Relaxed point defects in Hg3CdSe4 (Pmn21)

Each is one defect in a periodic cell, named by the atoms that it adds and removes. Nearby atoms may have rearranged, and its site needn't be the most stable one. Unless it was free, the lattice is the bulk crystal's, which may come from another functional.

One interstitial B atom (BCd6Hg18Se24, charge +2, atomic moments summing to 0.6 μB), relaxed in r2SCAN:
49
Lattice="0 7.5554 -7.1371 8.7254 0 -7.1371 -8.7254 -7.5554 -7.1371" pbc="T T T"
Cd 0.004 -1.311 -17.966
Hg 2.24 1.702 -17.463
Se -2.223 -2.452 -17.012
Se -0.206 1.187 -16.991
Hg 1.916 -1.148 -14.645
Hg -2.668 -2.852 -14.476
Hg 0.043 -6.203 -14.278
Hg 0.216 1.114 -14.306
Cd 4.607 1.28 -14.261
Hg 6.501 5.017 -14.28
Cd -4.248 1.319 -14.24
Se -2.324 -5.219 -13.451
Se -4.427 -1.196 -13.416
Se -1.986 2.363 -13.382
Se 2.356 2.456 -13.367
Se 2.146 -5.011 -13.092
Se 0.046 -2.278 -13.021
B 1.483 -3.352 -12.241
Hg 4.372 -1.156 -11.013
Hg -2.238 -4.815 -10.86
Hg -4.32 -1.315 -10.758
Hg -2.053 2.789 -10.764
Hg 2.283 2.602 -10.654
Hg 6.483 2.566 -10.668
Hg 4.344 6.484 -10.682
Hg -6.564 -5.034 -10.64
Cd 0.072 -1.111 -10.559
Se 2.168 -2.822 -10.463
Se -6.552 -2.43 -9.855
Se -2.113 -2.438 -9.795
Se -4.069 1.219 -9.786
Se 4.347 1.199 -9.798
Se 0.045 1.367 -9.819
Se 2.153 5.134 -9.847
Se -4.337 -6.148 -9.735
Hg -2.187 -2.763 -7.185
Cd 4.199 1.111 -7.159
Hg 0.114 1.317 -7.159
Hg 2.089 5.036 -7.181
Hg 1.975 -2.548 -6.512
Se -4.342 -1.287 -6.476
Se -0.05 6.355 -6.32
Se 4.298 -1.331 -6.227
Se -0.173 -1.203 -6.202
Se -2.056 2.56 -6.199
Se 2.227 2.561 -6.191
Cd -0.052 -1.171 -3.503
Se -2.273 -2.37 -2.672
Se -0.034 1.334 -2.645

One interstitial O atom (Cd6Hg18OSe24, charge -2), relaxed in r2SCAN:
49
Lattice="0 7.5554 -7.1371 8.7254 0 -7.1371 -8.7254 -7.5554 -7.1371" pbc="T T T"
Hg 2.298 2.653 -17.716
Cd -0.042 -1.242 -17.644
Se 0.077 1.304 -16.872
Se -2.282 -2.414 -16.822
O -6.58 -0.109 -15.09
Hg 0.306 -6.647 -14.369
Cd -4.818 0.936 -14.376
Hg 2.261 -2.553 -14.253
Hg 6.407 5.024 -14.276
Hg -0.276 1.215 -14.223
Cd 4.324 1.218 -14.209
Hg -2.069 -2.746 -14.139
Se -1.984 -5.301 -13.523
Se 2.078 2.426 -13.467
Se -2.478 2.399 -13.419
Se 0.055 -1.279 -13.333
Se 2.164 -4.931 -13.189
Se -4.144 -1.412 -13.213
Se 8.511 6.092 -13.113
Hg -2.021 -5.065 -10.891
Hg -6.498 -5.06 -10.812
Hg -2.145 2.584 -10.79
Hg 2.229 2.558 -10.816
Cd 0.012 -1.226 -10.679
Hg 4.442 -1.153 -10.697
Hg 6.571 2.718 -10.749
Hg -4.328 -1.222 -10.597
Hg 4.246 6.463 -10.639
Se -4.254 -6.13 -9.86
Se 2.165 4.992 -9.894
Se -2.108 -2.559 -9.805
Se -6.542 -2.509 -9.771
Se 0.006 1.292 -9.841
Se 4.392 1.344 -9.803
Se -2.122 5.093 -9.815
Se 2.22 -2.376 -9.739
Se -4.298 1.3 -9.714
Hg 0.053 1.307 -7.15
Hg -2.121 -2.68 -7.143
Hg 2.106 -2.557 -7.06
Cd 4.354 1.296 -7.126
Hg 2.163 5.345 -7.118
Se 2.213 2.667 -6.352
Se -2.229 2.484 -6.278
Se -4.28 -1.274 -6.224
Se -0.055 -1.235 -6.214
Se 4.264 -1.219 -6.225
Cd 0.084 -1.154 -3.533
Se -0.039 1.378 -2.806

One interstitial O atom (Cd6Hg18OSe24), loosely relaxed in r2SCAN:
49
Lattice="0 7.5554 -7.1371 8.7254 0 -7.1371 -8.7254 -7.5554 -7.1371" pbc="T T T"
Hg 2.348 2.672 -17.905
Cd 0.03 -1.209 -17.812
Se -2.165 -2.516 -17.033
Se 0.131 1.268 -16.872
Hg -0.59 -6.644 -14.454
Hg -1.999 -2.616 -14.398
Hg 2.377 -2.73 -14.296
Cd -4.185 1.077 -14.341
Cd 4.277 1.202 -14.303
Hg 6.508 4.903 -14.304
Hg -0.108 1.143 -14.207
Se -2.39 -5.085 -13.4
Se -4.185 -1.424 -13.378
Se 0.09 -1.362 -13.355
Se 2.139 2.445 -13.363
Se -2.24 2.53 -13.35
Se 1.538 -4.981 -13.284
Hg -1.973 -5.106 -10.768
Hg 4.338 6.318 -10.754
Hg -6.393 -5.029 -10.729
Hg -4.366 -1.262 -10.717
Cd -0.026 -1.237 -10.706
Hg 4.34 -1.182 -10.71
Hg 2.246 2.515 -10.708
Hg 6.633 2.501 -10.742
Hg -2.098 2.56 -10.661
Se -4.253 -6.287 -9.856
Se -6.546 -2.511 -9.82
Se -2.171 -2.547 -9.85
Se 2.168 -2.42 -9.766
Se -4.343 1.272 -9.831
Se 0.036 1.262 -9.791
Se 4.405 1.303 -9.765
Se -2.187 5.101 -9.822
Se 2.171 5.052 -9.839
Hg -2.156 -2.515 -7.204
Hg 2.284 5.22 -7.179
Hg 2.18 -2.605 -7.093
Hg 0.008 1.209 -7.102
Cd 4.125 1.218 -7.121
O -6.312 -6.326 -6.826
Se 4.355 -1.293 -6.283
Se -2.256 2.412 -6.267
Se -4.339 -1.29 -6.24
Se 0.002 -1.314 -6.21
Se 2.073 2.595 -6.24
Se -0.02 6.164 -6.209
Cd 0.007 -1.238 -3.561
Se 0.056 1.268 -2.685

One interstitial O atom (Cd6Hg18OSe24, charge +2, atomic moments summing to 1.4 μB), loosely relaxed in r2SCAN:
49
Lattice="0 7.5554 -7.1371 8.7254 0 -7.1371 -8.7254 -7.5554 -7.1371" pbc="T T T"
Cd 0.033 -1.26 -17.752
Hg 2.292 2.472 -17.83
Se -2.195 -2.512 -17.006
Se 0.008 1.292 -16.983
Hg -2.577 -2.963 -14.467
Hg -0.053 -6.473 -14.378
Hg 0.048 1.823 -14.416
Hg 2.553 -2.824 -14.287
Cd -4.419 1.203 -14.262
Cd 4.382 1.194 -14.341
Hg 6.58 4.931 -14.247
Se -0.691 -0.916 -13.502
Se -4.429 -1.328 -13.439
Se -2.274 2.546 -13.397
Se -2.199 -5.217 -13.324
Se 2.279 2.431 -13.285
O 0.626 -1.704 -12.762
Hg -4.326 -1.289 -10.789
Hg 6.619 2.507 -10.76
Hg -6.53 -4.966 -10.707
Hg -2.208 -4.998 -10.656
Hg -2.107 2.508 -10.718
Hg 4.337 6.389 -10.711
Hg 4.543 -1.228 -10.625
Hg 2.234 2.495 -10.569
Cd 0.275 -1.401 -10.395
Se -2.1 -2.471 -9.87
Se 0.037 1.173 -9.854
Se -4.382 -6.25 -9.772
Se -4.289 1.199 -9.831
Se 4.432 1.269 -9.76
Se -2.071 4.994 -9.779
Se 2.204 5.039 -9.822
Se 2.419 -2.622 -9.7
Se -6.52 -2.477 -9.745
Hg -2.2 -2.458 -7.206
Hg 0.007 1.178 -7.168
Hg 2.066 4.915 -7.175
Cd 4.308 1.152 -7.121
Hg 2.233 -2.591 -7.012
Se -2.18 2.409 -6.276
Se -6.626 -5.182 -6.211
Se -4.346 -1.264 -6.173
Se 0.025 -1.345 -6.241
Se 4.425 -1.325 -6.221
Se 2.174 2.435 -6.228
Se 0.005 6.22 -6.136
Cd 0.048 -1.275 -3.586
Se 0.033 1.234 -2.718

One interstitial O atom (Cd6Hg18OSe24, charge +1, atomic moments summing to 0.7 μB), loosely relaxed in r2SCAN:
49
Lattice="0 7.5554 -7.1371 8.7254 0 -7.1371 -8.7254 -7.5554 -7.1371" pbc="T T T"
Cd -0.014 -1.22 -17.838
Hg 2.207 2.515 -17.534
Se -2.158 -2.541 -17.003
Se 0.015 1.209 -16.801
Hg -0.485 -6.769 -14.569
Hg 2.233 -2.287 -14.466
Hg -2.126 -2.6 -14.365
Cd -4.168 1.013 -14.414
Cd 4.311 1.182 -14.284
Hg 6.495 4.894 -14.288
Hg -0.079 1.204 -14.101
Se -2.184 -5.126 -13.408
Se -4.318 -1.42 -13.416
Se 2.172 2.444 -13.373
Se -0.016 -1.335 -13.318
Se -2.286 2.491 -13.342
Se 1.676 -4.677 -13.152
Hg -4.325 -1.262 -10.769
Hg 6.553 2.511 -10.788
Hg 4.393 6.259 -10.77
Hg -6.386 -5.061 -10.689
Hg -2.007 -5.03 -10.745
Cd -0.007 -1.21 -10.664
Hg 4.357 -1.198 -10.69
Hg 2.238 2.548 -10.708
Hg -2.122 2.6 -10.656
Se -4.234 -6.315 -9.89
Se -6.554 -2.506 -9.925
Se 2.18 5.074 -9.858
Se -2.165 -2.515 -9.846
Se 2.171 -2.454 -9.804
Se -4.325 1.235 -9.82
Se 0.028 1.293 -9.819
Se 4.385 1.291 -9.775
Se -2.174 5.113 -9.811
Hg -2.153 -2.586 -7.207
Hg 0.029 1.175 -7.157
Hg 2.217 4.958 -7.224
Hg 2.168 -2.6 -7.111
Cd 4.29 1.204 -7.119
O -6.283 -6.039 -6.714
Se 4.357 -1.32 -6.294
Se -2.212 2.388 -6.304
Se -4.331 -1.322 -6.225
Se -0.013 -1.339 -6.247
Se 2.161 2.467 -6.222
Se -0.005 6.119 -6.212
Cd 0.012 -1.254 -3.602
Se 0.04 1.279 -2.774

One interstitial Ni atom (Cd6Hg18NiSe24, charge +2, atomic moments summing to 1.7 μB), relaxed in r2SCAN:
49
Lattice="0 7.5554 -7.1371 8.7254 0 -7.1371 -8.7254 -7.5554 -7.1371" pbc="T T T"
Cd 0.017 -1.214 -17.796
Hg 2.277 2.566 -17.756
Se -2.199 -2.471 -17.019
Se 0.055 1.27 -16.901
Hg -1.916 -2.764 -14.474
Hg -0.269 -6.266 -14.417
Cd -4.271 1.339 -14.354
Hg 6.241 4.837 -14.401
Hg 2.117 -2.183 -14.295
Hg -0.033 1.202 -14.25
Cd 4.352 1.155 -14.186
Ni -6.641 -0.054 -13.588
Se -4.587 -1.197 -13.352
Se 2.179 2.437 -13.394
Se -2.292 -5.061 -13.297
Se -2.175 2.475 -13.321
Se -0.108 -1.306 -13.24
Hg 2.244 2.467 -10.76
Hg 6.538 2.554 -10.754
Hg -4.413 -1.158 -10.68
Hg 4.314 6.381 -10.662
Hg -6.481 -5.005 -10.633
Hg -2.027 -4.935 -10.604
Cd -0.009 -1.25 -10.56
Hg 4.316 -1.202 -10.629
Hg -2.146 2.543 -10.646
Se 2.164 5.026 -9.892
Se -4.289 -6.228 -9.834
Se -6.571 -2.5 -9.762
Se 2.165 -2.492 -9.751
Se -2.241 -2.447 -9.794
Se 0.032 1.283 -9.813
Se 4.396 1.302 -9.756
Se -2.174 5.087 -9.84
Se -4.321 1.296 -9.703
Hg 2.118 4.741 -7.305
Hg -0.015 1.139 -7.18
Hg -2.172 -2.604 -7.148
Hg 2.161 -2.58 -7.076
Cd 4.29 1.223 -7.124
Se -2.18 2.443 -6.257
Se -6.604 -5.261 -6.166
Se -4.349 -1.35 -6.165
Se -0.025 -1.325 -6.207
Se 4.34 -1.261 -6.204
Se 2.132 2.419 -6.173
Se 0.054 6.3 -6.192
Cd 0.009 -1.231 -3.56
Se -0.002 1.287 -2.738

One interstitial Ni atom (Cd6Hg18NiSe24, charge +4), relaxed in r2SCAN:
49
Lattice="0 7.5554 -7.1371 8.7254 0 -7.1371 -8.7254 -7.5554 -7.1371" pbc="T T T"
Cd 0.015 -1.204 -17.851
Hg 2.258 2.551 -17.741
Se -2.197 -2.473 -17.087
Se 0.033 1.267 -16.926
Hg -1.839 -2.795 -14.573
Cd -4.243 1.328 -14.481
Hg -0.243 -6.236 -14.442
Hg 2.142 -2.017 -14.357
Hg 6.283 4.887 -14.43
Hg -0.062 1.215 -14.267
Cd 4.364 1.185 -14.211
Ni -6.719 -0.118 -13.597
Se 2.164 2.444 -13.444
Se -2.28 -5.054 -13.348
Se -0.111 -1.304 -13.28
Se -4.708 -1.115 -13.309
Se -2.204 2.471 -13.341
Hg 2.217 2.493 -10.814
Hg 6.522 2.539 -10.798
Hg -2.034 -4.941 -10.652
Hg 4.304 6.349 -10.73
Hg -6.508 -4.998 -10.624
Hg -4.383 -1.171 -10.63
Cd 0.002 -1.243 -10.597
Hg 4.326 -1.181 -10.628
Hg -2.133 2.546 -10.65
Se -4.299 -6.243 -9.932
Se 2.15 5.036 -9.926
Se -2.183 5.084 -9.884
Se -6.578 -2.483 -9.792
Se -2.23 -2.463 -9.825
Se 2.169 -2.51 -9.805
Se 0.034 1.279 -9.838
Se 4.365 1.322 -9.8
Se -4.321 1.299 -9.733
Hg 2.182 4.724 -7.358
Hg -2.189 -2.606 -7.17
Hg -0.031 1.156 -7.197
Cd 4.273 1.234 -7.165
Hg 2.151 -2.584 -7.122
Se -0.022 -1.321 -6.259
Se 4.332 -1.256 -6.263
Se -2.172 2.484 -6.297
Se 0.032 6.296 -6.252
Se -4.325 -1.319 -6.183
Se 2.123 2.446 -6.184
Se -6.565 -5.436 -6.149
Cd -0.004 -1.221 -3.606
Se -0.021 1.295 -2.764

One interstitial Ni atom (Cd6Hg18NiSe24), loosely relaxed in r2SCAN:
49
Lattice="0 7.5554 -7.1371 8.7254 0 -7.1371 -8.7254 -7.5554 -7.1371" pbc="T T T"
Cd -0.045 -1.159 -17.835
Hg 2.238 2.394 -17.73
Se -2.2 -2.428 -16.94
Se -0.028 1.252 -16.787
Hg 2.425 -2.534 -14.518
Hg -0.149 -6.348 -14.392
Hg -2.179 -2.61 -14.272
Cd -4.4 1.281 -14.228
Cd 4.367 1.252 -14.244
Hg 6.537 5.069 -14.238
Hg -0.044 0.853 -14.122
Se -4.368 -1.267 -13.455
Se -2.282 -5.125 -13.362
Se -2.167 2.424 -13.379
Se 2.122 2.387 -13.41
Se 0.056 -1.617 -13.138
Ni 1.656 -3.244 -12.112
Hg -4.322 -1.215 -10.811
Hg 6.569 2.65 -10.752
Hg 4.341 6.369 -10.762
Hg -6.5 -5.051 -10.694
Hg -2.109 -5.031 -10.708
Hg 4.45 -1.076 -10.706
Hg 2.214 2.59 -10.747
Hg -2.233 2.678 -10.738
Cd -0.184 -1.093 -10.514
Se 2.14 -2.257 -9.992
Se -6.565 -2.455 -9.942
Se -4.349 -6.257 -9.765
Se -2.254 -2.526 -9.766
Se -4.307 1.248 -9.763
Se -0.044 1.42 -9.822
Se 4.385 1.404 -9.772
Se -2.168 5.148 -9.796
Se 2.16 5.101 -9.831
Hg 2.154 -2.733 -7.309
Hg -0.043 1.212 -7.164
Hg 2.149 4.986 -7.158
Hg -2.121 -2.604 -7.089
Cd 4.268 1.191 -7.127
Se -6.678 -5.107 -6.353
Se 0.074 -1.31 -6.297
Se 4.268 -1.329 -6.303
Se -2.196 2.53 -6.274
Se -4.251 -1.237 -6.238
Se 2.14 2.489 -6.237
Se 0 6.299 -6.216
Cd 0.01 -1.227 -3.637
Se -0.031 1.281 -2.768

One interstitial Ni atom (Cd6Hg18NiSe24, charge +1, atomic moments summing to 0.9 μB), loosely relaxed in r2SCAN:
49
Lattice="0 7.5554 -7.1371 8.7254 0 -7.1371 -8.7254 -7.5554 -7.1371" pbc="T T T"
Cd -0.044 -1.204 -17.845
Hg 2.15 2.352 -17.728
Se -2.207 -2.453 -16.958
Se -0.077 1.238 -16.834
Hg 2.412 -2.419 -14.602
Hg -0.104 -6.373 -14.34
Hg -2.281 -2.644 -14.312
Cd 4.408 1.207 -14.27
Hg 6.551 5.029 -14.27
Hg 0.041 1.059 -14.154
Cd -4.427 1.304 -14.234
Se -2.26 -5.125 -13.367
Se -4.391 -1.234 -13.442
Se -2.171 2.398 -13.376
Se 2.199 2.409 -13.395
Se -0.026 -1.525 -13.261
Ni 1.56 -2.99 -12.191
Hg -4.297 -1.189 -10.804
Hg 4.344 6.353 -10.763
Hg -6.5 -5.1 -10.733
Hg -2.182 -4.999 -10.718
Hg 4.45 -1.119 -10.657
Hg -2.173 2.622 -10.729
Hg 2.224 2.59 -10.719
Hg 6.573 2.613 -10.747
Cd -0.124 -1.16 -10.591
Se -6.546 -2.485 -10
Se 2.191 -2.455 -9.939
Se -4.36 -6.273 -9.752
Se -2.227 -2.51 -9.77
Se -4.329 1.287 -9.787
Se 0 1.334 -9.828
Se 4.381 1.36 -9.775
Se -2.148 5.1 -9.808
Se 2.165 5.092 -9.829
Hg -0.023 1.242 -7.168
Hg 2.162 4.99 -7.164
Hg -2.14 -2.64 -7.104
Hg 2.111 -2.629 -7.104
Cd 4.29 1.192 -7.126
Se 0 -1.284 -6.259
Se 4.312 -1.324 -6.295
Se -2.189 2.505 -6.264
Se 2.158 2.487 -6.254
Se -6.677 -5.032 -6.208
Se -4.27 -1.276 -6.219
Se 0.001 6.271 -6.218
Cd 0.017 -1.214 -3.594
Se -0.016 1.29 -2.708

One interstitial Ni atom (Cd6Hg18NiSe24, charge +3, atomic moments summing to 1 μB), loosely relaxed in r2SCAN:
49
Lattice="0 7.5554 -7.1371 8.7254 0 -7.1371 -8.7254 -7.5554 -7.1371" pbc="T T T"
Cd 0.022 -1.219 -17.913
Hg 2.318 2.615 -17.768
Se -2.167 -2.481 -17.071
Se 0.099 1.258 -16.945
Hg -1.885 -2.725 -14.534
Hg 6.242 4.819 -14.37
Hg -0.37 -6.271 -14.295
Hg -0.004 1.219 -14.3
Cd -4.202 1.309 -14.284
Hg 2.132 -2.119 -14.242
Cd 4.411 1.161 -14.217
Ni -6.669 0.009 -13.668
Se 2.221 2.464 -13.476
Se -4.709 -1.206 -13.39
Se -2.331 -4.971 -13.253
Se -2.118 2.495 -13.303
Se -0.113 -1.267 -13.24
Hg 2.281 2.406 -10.874
Hg -4.419 -1.173 -10.762
Hg 6.583 2.507 -10.768
Cd -0.007 -1.205 -10.56
Hg 4.294 -1.174 -10.58
Hg -2.148 2.571 -10.615
Hg 4.347 6.434 -10.58
Hg -1.955 -4.893 -10.544
Hg -6.452 -4.93 -10.406
Se 2.183 5.018 -9.976
Se -4.237 -6.19 -9.777
Se -2.245 -2.401 -9.787
Se 0.065 1.325 -9.806
Se -2.193 5.107 -9.813
Se 2.146 -2.472 -9.718
Se -6.573 -2.411 -9.723
Se -4.304 1.28 -9.739
Se 4.405 1.336 -9.726
Hg 2.192 4.441 -7.497
Hg 0.058 1.1 -7.185
Hg -2.181 -2.587 -7.141
Cd 4.279 1.234 -7.085
Hg 2.189 -2.494 -7.009
Se -2.126 2.431 -6.262
Se 0.134 6.289 -6.27
Se -6.573 -5.248 -6.178
Se 4.386 -1.241 -6.154
Se -4.329 -1.319 -6.128
Se -0.029 -1.327 -6.148
Se 2.138 2.387 -6.018
Cd -0.007 -1.182 -3.476
Se 0.02 1.318 -2.632
